Relaxed point defects in BaZnSi (P-6m2)

Each is one defect in a periodic cell, named by the atoms that it adds and removes. Nearby atoms may have rearranged, and its site needn't be the most stable one. Unless it was free, the lattice is the bulk crystal's, which may come from another functional.

One Ba vacancy (Ba17Si18Zn18), relaxed in r2SCAN:
53
Lattice="0 0 9.8466 13.0117 0 0 -6.5058 11.2684 0" pbc="T T T"
Ba 4.231 0.007 0
Ba 8.78 0.007 0
Ba 2.121 3.661 0
Ba 10.89 3.661 0
Ba 6.506 3.756 0
Ba 0 7.512 0
Ba 4.396 7.601 0
Ba 8.616 7.601 0
Si 6.506 1.248 2.441
Si 0 5.001 2.437
Si 4.334 5.01 2.441
Si 8.678 5.01 2.441
Zn -2.171 6.259 2.427
Zn 2.171 6.259 2.427
Si -2.175 8.768 2.437
Si 2.175 8.768 2.437
Zn 0 10.02 2.427
Zn 0 2.437 2.464
Zn 4.329 2.5 2.479
Zn 8.682 2.5 2.479
Zn 6.506 6.269 2.479
Zn -4.395 10.05 2.464
Zn 4.395 10.05 2.464
Si 2.185 1.261 2.557
Si 10.827 1.261 2.557
Si 6.506 8.746 2.557
Ba 0 0 4.923
Ba -2.155 3.771 4.923
Ba 2.155 3.771 4.923
Ba 6.506 3.756 4.923
Ba -4.318 7.516 4.923
Ba 0 7.512 4.923
Ba 4.318 7.516 4.923
Ba -2.162 11.249 4.923
Ba 2.162 11.249 4.923
Si 2.185 1.261 7.289
Si 10.827 1.261 7.289
Si 6.506 8.746 7.289
Si 6.506 1.248 7.406
Zn 0 2.437 7.382
Zn 4.329 2.5 7.368
Zn 8.682 2.5 7.368
Si 0 5.001 7.41
Si 4.334 5.01 7.406
Si 8.678 5.01 7.406
Zn -2.171 6.259 7.42
Zn 2.171 6.259 7.42
Zn 6.506 6.269 7.368
Si -2.175 8.768 7.41
Si 2.175 8.768 7.41
Zn -4.395 10.05 7.382
Zn 0 10.02 7.42
Zn 4.395 10.05 7.382

One Zn vacancy (Ba18Si18Zn17), relaxed in r2SCAN:
53
Lattice="0 0 9.8466 13.0117 0 0 -6.5058 11.2684 0" pbc="T T T"
Ba 0 0.07 0.1
Ba -2.108 3.721 0.1
Ba 2.108 3.721 0.1
Si 2.328 1.16 2.462
Si 6.506 1.228 2.462
Si 10.684 1.16 2.462
Zn 4.371 2.496 2.462
Zn 8.641 2.496 2.462
Si 4.34 5.01 2.462
Si 8.671 5.01 2.462
Si 0 5.192 2.462
Zn -2.179 6.293 2.462
Zn 2.179 6.293 2.462
Zn 6.506 6.26 2.462
Si -2.148 8.776 2.462
Si 2.148 8.776 2.462
Si 6.506 8.761 2.462
Zn -4.314 9.991 2.462
Zn 0 10.016 2.462
Zn 4.314 9.991 2.462
Ba 0 0.07 4.823
Ba -2.108 3.721 4.823
Ba 2.108 3.721 4.823
Ba 6.506 3.757 4.938
Ba -4.338 7.512 4.938
Ba 4.338 7.512 4.938
Ba 0 7.526 4.974
Ba -2.157 11.262 4.974
Ba 2.157 11.262 4.974
Si 2.15 1.263 7.385
Si 6.506 1.27 7.385
Si 10.862 1.263 7.385
Zn 0 2.504 7.385
Zn 4.309 2.521 7.385
Zn 8.703 2.521 7.385
Si 0 4.986 7.385
Si 4.322 4.999 7.385
Si 8.69 4.999 7.385
Zn -2.169 6.227 7.385
Zn 2.169 6.227 7.385
Zn 6.506 6.26 7.385
Si -2.184 8.755 7.385
Si 2.184 8.755 7.385
Si 6.506 8.782 7.385
Zn -4.366 10.033 7.385
Zn 0 10.016 7.385
Zn 4.366 10.033 7.385
Ba 6.506 3.757 9.832
Ba -4.338 7.512 9.832
Ba 0 7.526 9.796
Ba 4.338 7.512 9.832
Ba -2.157 11.262 9.796
Ba 2.157 11.262 9.796

One Si vacancy (Ba18Si17Zn18), relaxed in r2SCAN:
53
Lattice="0 0 9.8466 13.0117 0 0 -6.5058 11.2684 0" pbc="T T T"
Ba 4.339 -0.001 0.02
Ba 13.01 -0.001 0.02
Ba 2.169 3.758 0.02
Si 6.548 1.226 2.462
Si 10.801 1.226 2.462
Zn 8.674 2.538 2.462
Zn -0.257 2.653 2.462
Zn 4.595 2.653 2.462
Si 8.674 5.008 2.462
Si 0.001 5.058 2.462
Si 4.336 5.058 2.462
Zn -2.198 6.244 2.462
Zn 6.535 6.244 2.462
Zn 2.169 6.288 2.462
Si -2.125 8.74 2.462
Si 6.462 8.74 2.462
Si 2.169 8.764 2.462
Zn -4.337 9.719 2.462
Zn 0.024 10.002 2.462
Zn 4.313 10.002 2.462
Ba 4.339 -0.001 4.903
Ba 13.01 -0.001 4.903
Ba 2.169 3.758 4.903
Ba 0.009 7.517 4.946
Ba 4.329 7.517 4.946
Ba 2.169 11.259 4.946
Ba 6.526 3.768 4.985
Ba 10.823 3.768 4.985
Ba 8.674 7.489 4.985
Si 6.495 1.242 7.385
Si 10.854 1.242 7.385
Si 2.169 1.252 7.385
Zn 0.007 2.5 7.385
Zn 4.33 2.5 7.385
Zn 8.674 2.483 7.385
Si 0.014 5.004 7.385
Si 4.323 5.004 7.385
Si 8.674 5.008 7.385
Zn -2.15 6.271 7.385
Zn 2.169 6.255 7.385
Zn 6.487 6.271 7.385
Si -2.165 8.779 7.385
Si 2.169 8.764 7.385
Si 6.502 8.779 7.385
Zn -4.337 10.025 7.385
Zn -0.004 10.019 7.385
Zn 4.342 10.019 7.385
Ba 6.526 3.768 9.785
Ba 10.823 3.768 9.785
Ba 0.009 7.517 9.824
Ba 4.329 7.517 9.824
Ba 8.674 7.489 9.785
Ba 2.169 11.259 9.824
